Relaxed structures from a DFT study of the fcc Cu(111) / 7 atomic planes of Ta-terminated rock-salt TaN(111) / 3 atomic planes of bcc Ta(110) / fcc Cu(111) junction

They can include metastable forms and reference structures, such as a clean host or a free molecule. Learned potentials proposed many of the starting structures, and made any amorphous part.

The stack (Cu188N39Ta94), relaxed in r2SCAN under constraints:
321
Lattice="11.0638 0 0 -5.1997 9.7055 0 0 0 49" pbc="T T F"
Cu 9.764 0.324 6.5
Cu 5.414 0.835 6.5
Cu 1.064 1.346 6.5
Cu 7.778 1.856 6.5
Cu 3.428 2.367 6.5
Cu -0.921 2.878 6.5
Cu 5.793 3.389 6.5
Cu 1.443 3.9 6.5
Cu 8.157 4.41 6.5
Cu 3.807 4.921 6.5
Cu -0.543 5.432 6.5
Cu 6.171 5.943 6.5
Cu 1.821 6.454 6.5
Cu -2.528 6.964 6.5
Cu 4.186 7.475 6.5
Cu -0.164 7.986 6.5
Cu -4.514 8.497 6.5
Cu 2.2 9.008 6.5
Cu -2.15 9.519 6.5
Cu 8.284 0.463 8.548
Cu 3.934 0.974 8.548
Cu -0.416 1.485 8.548
Cu 6.298 1.996 8.548
Cu 1.948 2.507 8.548
Cu 8.662 3.018 8.548
Cu 4.313 3.528 8.548
Cu -0.037 4.039 8.548
Cu 6.677 4.55 8.548
Cu 2.327 5.061 8.548
Cu -2.023 5.572 8.548
Cu 4.691 6.082 8.548
Cu 0.341 6.593 8.548
Cu 7.055 7.104 8.548
Cu 2.706 7.615 8.548
Cu -1.644 8.126 8.548
Cu 5.07 8.636 8.548
Cu 0.72 9.147 8.548
Cu -3.63 9.658 8.548
Cu 5.193 4.693 10.536
Cu 0.088 0.095 10.579
Cu 6.848 0.58 10.6
Cu 2.47 1.126 10.608
Cu 9.18 1.623 10.58
Cu 4.839 2.107 10.574
Cu 0.461 2.633 10.569
Cu 7.198 3.163 10.563
Cu 2.834 3.654 10.565
Cu -1.522 4.177 10.596
Cu 0.818 5.185 10.589
Cu 7.587 5.732 10.583
Cu 3.188 6.225 10.571
Cu -1.135 6.749 10.619
Cu 5.584 7.244 10.567
Cu 1.227 7.756 10.628
Cu -3.108 8.31 10.607
Cu 3.606 8.761 10.607
Cu -0.743 9.29 10.627
Cu 5.711 3.341 12.541
Cu 9.651 0.259 12.649
Cu 5.488 0.739 12.647
Cu 0.963 1.218 12.627
Cu 7.735 1.85 12.618
Cu 3.449 2.314 12.648
Cu -0.988 2.792 12.638
Cu 1.38 3.729 12.589
Cu 8.036 4.357 12.648
Cu 3.734 4.83 12.562
Cu 6.077 5.815 12.563
Cu 1.678 6.253 12.646
Cu 4.109 7.283 12.637
Cu 6.382 8.403 12.618
Cu -0.704 5.329 12.68
Cu -2.665 6.979 12.651
Cu -0.242 7.889 12.7
Cu 2.199 8.82 12.727
Cu -2.18 9.523 12.724
Cu 2.539 4.484 14.633
Cu 5.104 4.687 14.648
Cu 6.496 6.905 14.646
Cu 8.035 0.628 14.707
Cu 4.281 1.018 14.696
Cu -0.489 1.383 14.746
Cu 2.069 2.043 14.652
Cu 6.347 2.466 14.664
Cu 8.746 3.211 14.714
Cu 0.092 3.92 14.667
Cu -2.354 5.681 14.684
Cu 2.688 6.983 14.736
Cu 4.606 8.545 14.666
Cu -3.826 9.351 14.7
Cu 0.198 6.387 14.771
Cu -1.713 8.128 14.775
Cu 0.798 8.906 14.78
Ta 3.862 3.298 16.648
Ta 6.962 4.174 16.642
Ta 4.819 6.43 16.666
Ta 2.924 0.4 16.791
Ta 5.958 1.113 16.846
Ta 0.847 2.616 16.817
Ta -1.208 4.802 16.82
Ta 2.808 8.627 16.765
Ta 5.759 9.337 16.845
Ta 8.934 1.812 16.89
Ta 1.752 5.542 16.879
Ta -3.248 7.13 16.867
Ta -0.236 7.83 16.947
N 5.598 3.008 17.842
N 3.621 5.132 17.887
N 6.364 5.738 18.029
N 1.549 7.394 18.022
N -3.553 8.948 18.045
N -0.354 1.391 18.082
N 2.494 2.054 18.131
N 8.536 3.564 18.116
N -1.528 6.585 18.085
N 4.404 8.012 18.129
N -0.634 9.594 18.146
N 7.537 0.526 18.183
N 0.415 4.224 18.185
Ta 8.156 5.384 19.2
Ta 6.235 7.58 19.24
Ta 9.33 0.158 19.285
Ta 4.32 1.737 19.254
Ta 7.074 2.339 19.305
Ta 2.298 3.91 19.251
Ta 0.222 6.072 19.254
Ta 5.085 4.477 19.36
Ta 3.037 6.701 19.397
Ta 1.141 0.752 19.514
Ta -0.885 2.928 19.523
Ta -2.019 8.292 19.455
Ta 0.98 8.918 19.487
N 0.985 2.672 20.508
N -1.212 4.84 20.536
N 4.88 6.372 20.45
N 2.874 8.566 20.541
N 3.019 0.468 20.56
N 6.967 4.094 20.552
N 5.909 1.08 20.653
N 8.719 1.679 20.688
N 1.66 5.404 20.742
N -3.314 6.89 20.711
N -0.411 7.53 20.671
N 5.599 9.1 20.698
N 3.673 3.191 20.755
Ta -0.444 1.294 21.838
Ta 5.51 2.925 21.807
Ta 3.527 5.097 21.823
Ta 1.416 7.326 21.804
Ta -3.587 8.785 21.75
Ta -0.563 9.402 21.79
Ta 8.641 3.48 21.884
Ta 6.296 5.627 21.914
Ta 7.498 0.369 22.003
Ta 2.36 1.943 22.027
Ta 0.333 4.113 21.986
Ta 4.352 7.833 22.02
Ta -1.651 6.367 22.06
N 9.277 0.078 23.145
N 4.163 1.485 23.086
N 7.109 2.255 23.109
N 2.186 3.765 23.124
N 0.153 6.008 23.09
N -1.918 8.216 23.106
N 1.087 0.593 23.206
N 8.024 5.121 23.161
N 2.906 6.639 23.248
N 6.177 7.46 23.161
N -0.91 2.772 23.332
N 5.028 4.495 23.275
N 0.964 8.919 23.263
Ta 2.844 0.168 24.444
Ta -1.257 4.625 24.39
Ta -3.173 6.905 24.425
Ta 5.738 0.975 24.498
Ta 8.664 1.776 24.515
Ta 0.911 2.381 24.494
Ta 3.832 3.217 24.513
Ta 6.742 4.033 24.505
Ta 1.653 5.377 24.488
Ta 4.68 6.295 24.498
Ta -0.243 7.653 24.492
Ta 2.694 8.49 24.483
Ta 5.657 9.149 24.477
Ta 3.417 1.556 26.85
Ta 1.008 0.154 26.91
Ta 5.985 2.62 26.858
Ta 8.332 4.141 26.885
Ta 2.678 4.24 26.926
Ta -0.476 5.809 26.894
Ta 2.019 6.945 26.872
Ta 4.53 8.12 26.916
Ta -1.224 8.524 26.919
Ta 1.438 9.617 26.942
Ta 0.169 3.02 26.989
Ta 5.236 5.304 26.983
Ta 9.148 1.205 27.075
Ta -3.66 7.019 27.078
Ta 5.02 0.736 29.26
Ta 10.548 0.713 29.302
Ta 7.468 2.051 29.279
Ta 1.837 2.175 29.288
Ta -1.258 3.545 29.269
Ta 4.295 3.469 29.275
Ta 6.763 4.827 29.301
Ta 1.154 4.948 29.293
Ta 3.618 6.209 29.319
Ta -1.971 6.332 29.335
Ta 6.01 7.609 29.325
Ta 0.435 7.701 29.304
Ta 2.933 8.976 29.312
Ta -2.664 9.099 29.272
Ta 3.447 1.459 31.541
Ta 5.931 2.761 31.549
Ta 6.548 0.05 31.595
Ta 1.001 0.07 31.579
Ta 8.983 1.404 31.591
Ta 0.273 2.836 31.597
Ta 2.68 4.156 31.611
Ta 8.343 4.179 31.572
Ta 5.132 5.46 31.646
Ta -0.348 5.648 31.62
Ta 2.074 6.959 31.633
Ta 4.491 8.29 31.621
Ta -1.151 8.451 31.605
Ta -3.55 6.961 31.653
Cu 4.765 0.8 33.747
Cu 7.102 1.861 33.781
Cu 2.434 2.369 33.814
Cu 9.385 2.96 33.827
Cu 4.753 3.407 33.792
Cu 7.111 4.446 33.834
Cu -2.802 9.496 33.798
Cu 8.948 0.203 33.916
Cu 0.161 1.302 33.854
Cu 0.639 4.053 33.909
Cu -1.526 5.43 33.938
Cu 5.861 8.516 33.897
Cu 3.024 5.105 33.999
Cu 0.949 6.445 33.987
Cu 3.395 7.487 33.972
Cu 1.407 8.876 34.002
Cu 5.4 6.13 34.099
Cu -0.935 7.906 34.083
Cu -3.287 7.028 34.172
Cu 3.159 1.025 35.882
Cu 9.82 1.504 35.943
Cu 5.504 2.033 35.865
Cu 1.107 2.524 35.942
Cu 7.847 3.041 35.906
Cu 3.461 3.536 35.947
Cu -4.396 9.703 35.949
Cu 7.476 0.49 35.962
Cu -0.859 4.048 35.976
Cu 5.809 4.541 35.98
Cu 1.514 5.075 36.037
Cu -2.888 5.53 36.046
Cu 4.291 8.654 36.012
Cu -0.074 9.2 36.007
Cu 3.886 6.119 36.085
Cu -0.5 6.553 36.063
Cu 6.269 7.167 36.118
Cu 1.895 7.601 36.054
Cu -2.416 8.204 36.084
Cu 10.364 0.128 38.029
Cu 6.01 0.644 38.029
Cu 1.672 1.145 38.012
Cu 8.369 1.648 38.021
Cu 4.031 2.157 38
Cu -0.333 2.656 38.029
Cu 6.383 3.165 38.01
Cu 2.027 3.669 38.041
Cu 8.74 4.175 38.045
Cu 2.786 8.81 38.045
Cu 4.381 4.687 38.054
Cu 0.035 5.199 38.067
Cu 6.736 5.709 38.07
Cu 2.397 6.235 38.082
Cu -1.963 6.743 38.067
Cu 4.766 7.277 38.087
Cu 0.408 7.78 38.055
Cu -3.919 8.318 38.081
Cu -1.548 9.344 38.058
Cu 8.874 0.253 40.086
Cu 4.524 0.764 40.086
Cu 0.175 1.274 40.086
Cu 6.889 1.785 40.086
Cu 2.539 2.296 40.086
Cu 9.253 2.807 40.086
Cu 4.903 3.318 40.086
Cu 0.553 3.828 40.086
Cu 7.267 4.339 40.086
Cu 2.917 4.85 40.086
Cu -1.432 5.361 40.086
Cu 5.282 5.872 40.086
Cu 0.932 6.383 40.086
Cu -3.418 6.893 40.086
Cu 3.296 7.404 40.086
Cu -1.054 7.915 40.086
Cu 5.66 8.426 40.086
Cu 1.31 8.937 40.086
Cu -3.04 9.447 40.086
Cu 7.394 0.392 42.135
Cu 3.044 0.903 42.135
Cu 9.758 1.414 42.135
Cu 5.409 1.925 42.135
Cu 1.059 2.436 42.135
Cu 7.773 2.946 42.135
Cu 3.423 3.457 42.135
Cu -0.927 3.968 42.135
Cu 5.787 4.479 42.135
Cu 1.437 4.99 42.135
Cu -2.912 5.5 42.135
Cu 3.802 6.011 42.135
Cu -0.548 6.522 42.135
Cu 6.166 7.033 42.135
Cu 1.816 7.544 42.135
Cu -2.534 8.055 42.135
Cu 4.18 8.565 42.135
Cu -0.17 9.076 42.135
Cu -4.519 9.587 42.135

The stack (Cu187N39Ta94), relaxed in r2SCAN under constraints:
320
Lattice="11.0638 0 0 -5.1997 9.7055 0 0 0 49" pbc="T T F"
Cu 9.764 0.324 6.5
Cu 5.414 0.835 6.5
Cu 1.064 1.346 6.5
Cu 7.778 1.856 6.5
Cu 3.428 2.367 6.5
Cu -0.921 2.878 6.5
Cu 5.793 3.389 6.5
Cu 1.443 3.9 6.5
Cu 8.157 4.41 6.5
Cu 3.807 4.921 6.5
Cu -0.543 5.432 6.5
Cu 6.171 5.943 6.5
Cu 1.821 6.454 6.5
Cu -2.528 6.964 6.5
Cu 4.186 7.475 6.5
Cu -0.164 7.986 6.5
Cu -4.514 8.497 6.5
Cu 2.2 9.008 6.5
Cu -2.15 9.519 6.5
Cu 8.284 0.463 8.548
Cu 3.934 0.974 8.548
Cu -0.416 1.485 8.548
Cu 6.298 1.996 8.548
Cu 1.948 2.507 8.548
Cu 8.662 3.018 8.548
Cu 4.313 3.528 8.548
Cu -0.037 4.039 8.548
Cu 6.677 4.55 8.548
Cu 2.327 5.061 8.548
Cu -2.023 5.572 8.548
Cu 4.691 6.082 8.548
Cu 0.341 6.593 8.548
Cu 7.055 7.104 8.548
Cu 2.706 7.615 8.548
Cu -1.644 8.126 8.548
Cu 5.07 8.636 8.548
Cu 0.72 9.147 8.548
Cu -3.63 9.658 8.548
Cu 5.189 4.682 10.539
Cu 0.088 0.097 10.58
Cu 6.844 0.581 10.602
Cu 2.47 1.126 10.607
Cu 9.178 1.623 10.58
Cu 4.837 2.107 10.578
Cu 0.462 2.633 10.573
Cu 7.193 3.162 10.565
Cu 2.831 3.652 10.57
Cu -1.523 4.176 10.595
Cu 0.819 5.185 10.591
Cu 7.582 5.733 10.578
Cu 3.189 6.222 10.574
Cu -1.135 6.749 10.618
Cu 5.581 7.243 10.566
Cu 1.227 7.752 10.624
Cu -3.111 8.31 10.605
Cu 3.605 8.759 10.606
Cu -0.745 9.288 10.627
Cu 9.655 0.254 12.646
Cu 0.969 1.218 12.632
Cu 7.735 1.849 12.621
Cu -0.986 2.79 12.638
Cu 5.711 3.324 12.566
Cu 1.377 3.733 12.601
Cu 8.033 4.369 12.633
Cu 3.73 4.822 12.572
Cu 6.061 5.801 12.552
Cu 1.682 6.255 12.65
Cu -2.669 6.978 12.644
Cu 4.104 7.282 12.642
Cu 6.377 8.399 12.617
Cu 5.48 0.738 12.653
Cu 3.441 2.308 12.655
Cu -0.701 5.325 12.679
Cu -0.238 7.889 12.698
Cu 2.196 8.823 12.714
Cu -2.184 9.522 12.723
Cu 6.495 6.878 14.619
Cu 8.071 0.613 14.694
Cu 4.267 1.025 14.711
Cu -0.479 1.38 14.74
Cu 2.058 2.055 14.667
Cu 6.372 2.433 14.698
Cu 8.746 3.245 14.685
Cu 0.087 3.92 14.689
Cu 2.535 4.488 14.651
Cu 5.095 4.644 14.662
Cu -2.327 5.705 14.677
Cu 4.617 8.534 14.677
Cu -3.834 9.333 14.706
Cu 0.202 6.389 14.766
Cu 2.678 6.992 14.752
Cu -1.704 8.141 14.764
Cu 0.812 8.93 14.775
Ta 6.969 4.208 16.631
Ta 4.833 6.453 16.648
Ta 3.864 3.317 16.688
Ta 2.887 0.417 16.798
Ta 8.942 1.867 16.835
Ta 0.826 2.608 16.843
Ta -1.216 4.83 16.846
Ta -3.263 7.156 16.828
Ta 2.79 8.629 16.796
Ta 5.907 1.105 16.894
Ta 1.739 5.534 16.892
Ta -0.232 7.849 16.928
Ta 5.744 9.348 16.86
N 5.65 3.018 17.858
N 3.634 5.143 17.855
N 6.401 5.767 18.046
N -1.548 6.641 18.044
N 1.534 7.356 18.03
N 7.652 0.702 18.069
N -0.44 1.411 18.122
N 8.498 3.569 18.143
N 4.38 7.976 18.123
N -3.568 8.926 18.083
N 2.453 2.042 18.167
N 0.38 4.208 18.21
N -0.771 9.52 18.154
Ta 4.293 1.681 19.244
Ta 1.075 9.115 19.201
Ta 9.312 0.095 19.275
Ta 2.25 3.913 19.261
Ta 5.053 4.462 19.339
Ta -2.858 5.403 19.253
Ta 0.166 6.07 19.276
Ta 6.199 7.583 19.256
Ta 7.048 2.322 19.408
Ta 3.02 6.612 19.396
Ta 1.103 0.772 19.521
Ta -2.068 8.226 19.493
Ta -0.951 2.952 19.568
N 2.997 0.449 20.529
N 0.96 2.69 20.518
N 6.89 4.177 20.512
N 4.87 6.324 20.49
N -0.181 7.832 20.472
N 2.744 8.51 20.477
N -1.204 4.879 20.601
N 5.802 0.96 20.723
N 8.69 1.576 20.71
N -3.448 6.882 20.735
N 5.574 9.088 20.723
N 3.687 3.189 20.754
N 1.617 5.43 20.774
Ta -0.487 1.29 21.829
Ta 5.551 2.869 21.807
Ta 8.516 3.464 21.84
Ta 3.479 5.096 21.84
Ta -1.603 6.649 21.84
Ta -3.635 8.77 21.82
Ta 1.397 7.33 21.909
Ta 7.445 0.313 22.023
Ta 2.331 1.906 22.011
Ta 0.29 4.085 22.024
Ta 6.305 5.631 22.007
Ta 4.237 7.845 21.967
Ta -0.758 9.34 21.952
N 8.192 5.259 23.048
N 9.298 0.003 23.118
N 4.126 1.515 23.135
N 2.079 3.76 23.149
N 0.013 5.969 23.125
N 6.109 7.482 23.082
N 1.035 0.623 23.237
N 7.091 2.169 23.164
N -1.008 2.8 23.26
N 4.911 4.383 23.254
N 2.878 6.616 23.303
N -2.115 8.169 23.276
N 0.844 8.937 23.338
Ta 6.682 3.961 24.366
Ta 2.748 0.167 24.528
Ta 5.673 1.012 24.539
Ta 8.704 1.612 24.466
Ta 0.715 2.352 24.524
Ta 3.651 3.213 24.527
Ta -1.321 4.586 24.463
Ta 1.593 5.427 24.536
Ta 4.599 6.173 24.467
Ta -3.372 6.795 24.469
Ta -0.409 7.661 24.528
Ta 2.58 8.453 24.452
Ta 5.667 9.052 24.494
Ta 8.14 4.663 26.84
Ta 7.285 0.791 26.91
Ta 3.238 1.837 26.91
Ta 5.727 3.13 26.858
Ta 1.01 3.788 26.895
Ta 3.475 5.007 26.894
Ta -0.617 6.119 26.902
Ta 5.913 6.427 26.889
Ta 1.857 7.309 26.897
Ta -2.835 8.017 26.928
Ta 4.324 8.735 26.915
Ta -0.361 9.227 26.941
Ta 0.796 0.602 26.955
Ta 9.664 2.344 26.958
Ta 7.689 2.778 29.227
Ta -0.968 4.228 29.239
Ta 1.463 5.572 29.237
Ta 2.853 0.031 29.323
Ta 5.283 1.37 29.264
Ta 2.164 2.811 29.318
Ta 4.618 4.142 29.288
Ta 7.017 5.57 29.286
Ta 3.886 6.917 29.266
Ta 6.283 8.345 29.301
Ta 8.414 0.003 29.354
Ta -0.256 1.431 29.366
Ta -1.655 7.012 29.364
Ta 0.781 8.348 29.403
Ta 6.134 3.483 31.512
Ta -2.51 4.878 31.511
Ta 1.286 0.724 31.614
Ta 6.866 0.762 31.579
Ta 3.693 2.103 31.552
Ta 9.282 2.167 31.562
Ta 0.631 3.53 31.572
Ta 3.04 4.854 31.553
Ta 5.44 6.204 31.562
Ta -0.075 6.259 31.563
Ta -3.221 7.628 31.629
Ta 2.332 7.623 31.618
Ta 4.74 9.011 31.611
Ta -0.774 9.048 31.817
Cu 7.394 2.845 33.723
Cu -1.347 3.92 33.738
Cu 5.015 4.406 33.746
Cu 7.332 5.464 33.745
Cu 2.721 0.741 33.842
Cu 5.017 1.834 33.763
Cu 2.727 3.297 33.786
Cu 0.933 5.061 33.795
Cu -1.366 6.478 33.796
Cu 0.941 7.605 33.849
Cu 9.186 1.189 33.932
Cu 0.46 2.229 33.861
Cu 3.213 6.109 33.871
Cu 3.504 8.511 33.949
Cu -5.047 9.522 33.933
Cu 6.785 0.241 34.035
Cu 5.554 7.149 33.96
Cu -3.096 8.111 34.097
Cu 5.711 3.053 35.828
Cu 8.065 4.068 35.816
Cu 5.266 0.47 35.919
Cu 1.009 0.999 35.949
Cu 7.672 1.514 35.94
Cu 3.358 2.044 35.882
Cu -1.03 2.528 35.896
Cu 1.311 3.564 35.874
Cu 3.653 4.575 35.87
Cu -0.654 5.101 35.856
Cu 6.014 5.567 35.888
Cu 1.685 6.14 35.908
Cu -2.691 6.567 35.941
Cu -0.364 7.625 35.911
Cu 4.067 7.128 35.991
Cu 6.445 8.153 36.041
Cu 2.049 8.612 36
Cu -2.234 9.206 36.033
Cu 4.47 9.651 35.997
Cu 4.215 3.194 37.946
Cu 6.576 4.189 37.937
Cu 8.163 0.117 37.993
Cu 3.826 0.657 37.997
Cu -0.519 1.153 37.979
Cu 6.181 1.656 37.96
Cu 1.85 2.185 37.964
Cu 8.554 2.675 37.96
Cu -0.148 3.697 37.954
Cu 2.21 4.714 37.955
Cu -2.134 5.2 37.956
Cu 4.575 5.713 37.976
Cu 0.217 6.237 37.964
Cu 6.929 6.723 37.996
Cu 2.583 7.251 38.005
Cu -1.778 7.756 37.992
Cu 4.95 8.28 38.022
Cu 0.576 8.791 37.979
Cu -3.745 9.324 38.022
Cu 6.689 0.253 40.017
Cu 2.34 0.763 40.017
Cu 9.054 1.274 40.017
Cu 4.704 1.785 40.017
Cu 0.354 2.296 40.017
Cu 7.068 2.807 40.017
Cu 2.718 3.318 40.017
Cu -1.632 3.828 40.017
Cu 5.082 4.339 40.017
Cu 0.733 4.85 40.017
Cu 7.447 5.361 40.017
Cu 3.097 5.872 40.017
Cu -1.253 6.382 40.017
Cu 5.461 6.893 40.017
Cu 1.111 7.404 40.017
Cu -3.239 7.915 40.017
Cu 3.475 8.426 40.017
Cu -0.875 8.937 40.017
Cu 5.839 9.447 40.017
Cu 5.21 0.392 42.065
Cu 0.86 0.903 42.065
Cu 7.574 1.414 42.065
Cu 3.224 1.925 42.065
Cu -1.126 2.435 42.065
Cu 5.588 2.946 42.065
Cu 1.238 3.457 42.065
Cu 7.952 3.968 42.065
Cu 3.602 4.479 42.065
Cu -0.747 4.99 42.065
Cu 5.967 5.5 42.065
Cu 1.617 6.011 42.065
Cu -2.733 6.522 42.065
Cu 3.981 7.033 42.065
Cu -0.369 7.544 42.065
Cu 6.345 8.054 42.065
Cu 1.995 8.565 42.065
Cu -2.354 9.076 42.065
Cu 4.36 9.587 42.065

One of the parted halves (Cu95), relaxed in r2SCAN with the first 38 atoms held:
95
Lattice="11.0638 0 0 -5.1997 9.7055 0 0 0 49" pbc="T T F"
Cu 9.764 0.324 6.5
Cu 5.414 0.835 6.5
Cu 1.064 1.346 6.5
Cu 7.778 1.856 6.5
Cu 3.428 2.367 6.5
Cu -0.921 2.878 6.5
Cu 5.793 3.389 6.5
Cu 1.443 3.9 6.5
Cu 8.157 4.41 6.5
Cu 3.807 4.921 6.5
Cu -0.543 5.432 6.5
Cu 6.171 5.943 6.5
Cu 1.821 6.454 6.5
Cu -2.528 6.964 6.5
Cu 4.186 7.475 6.5
Cu -0.164 7.986 6.5
Cu -4.514 8.497 6.5
Cu 2.2 9.008 6.5
Cu -2.15 9.519 6.5
Cu 8.284 0.463 8.548
Cu 3.934 0.974 8.548
Cu -0.416 1.485 8.548
Cu 6.298 1.996 8.548
Cu 1.948 2.507 8.548
Cu 8.662 3.018 8.548
Cu 4.313 3.528 8.548
Cu -0.037 4.039 8.548
Cu 6.677 4.55 8.548
Cu 2.327 5.061 8.548
Cu -2.023 5.572 8.548
Cu 4.691 6.082 8.548
Cu 0.341 6.593 8.548
Cu 7.055 7.104 8.548
Cu 2.706 7.615 8.548
Cu -1.644 8.126 8.548
Cu 5.07 8.636 8.548
Cu 0.72 9.147 8.548
Cu -3.63 9.658 8.548
Cu 0.094 0.093 10.588
Cu 6.808 0.604 10.587
Cu 2.458 1.115 10.588
Cu 9.172 1.625 10.588
Cu 4.822 2.136 10.588
Cu 0.472 2.647 10.587
Cu 7.186 3.158 10.588
Cu 2.836 3.669 10.587
Cu -1.513 4.179 10.588
Cu 5.2 4.69 10.588
Cu 0.851 5.201 10.588
Cu 7.564 5.712 10.588
Cu 3.215 6.223 10.588
Cu -1.135 6.734 10.588
Cu 5.579 7.244 10.588
Cu 1.229 7.756 10.588
Cu -3.121 8.266 10.588
Cu 3.594 8.777 10.588
Cu -0.756 9.288 10.588
Cu 9.682 0.233 12.628
Cu 5.332 0.744 12.628
Cu 0.982 1.255 12.628
Cu 7.697 1.766 12.628
Cu 3.346 2.277 12.628
Cu -1.004 2.787 12.629
Cu 5.71 3.298 12.628
Cu 1.361 3.809 12.629
Cu 8.075 4.32 12.628
Cu 3.725 4.832 12.628
Cu -0.625 5.342 12.628
Cu 6.089 5.852 12.628
Cu 1.739 6.363 12.628
Cu -2.611 6.874 12.628
Cu 4.103 7.385 12.628
Cu -0.246 7.895 12.629
Cu 6.468 8.407 12.629
Cu 2.118 8.917 12.628
Cu -2.232 9.428 12.628
Cu 8.204 0.374 14.65
Cu 6.218 1.906 14.649
Cu 1.868 2.417 14.65
Cu 8.582 2.928 14.65
Cu 4.232 3.438 14.649
Cu 6.597 4.461 14.649
Cu -2.103 5.482 14.65
Cu 4.611 5.993 14.65
Cu 0.262 6.504 14.649
Cu 6.975 7.014 14.65
Cu 2.626 7.525 14.65
Cu -1.724 8.036 14.65
Cu 4.99 8.546 14.65
Cu -3.71 9.568 14.65
Cu 3.854 0.885 14.65
Cu -0.496 1.395 14.65
Cu -0.117 3.95 14.65
Cu 2.247 4.971 14.65
Cu 0.64 9.057 14.65
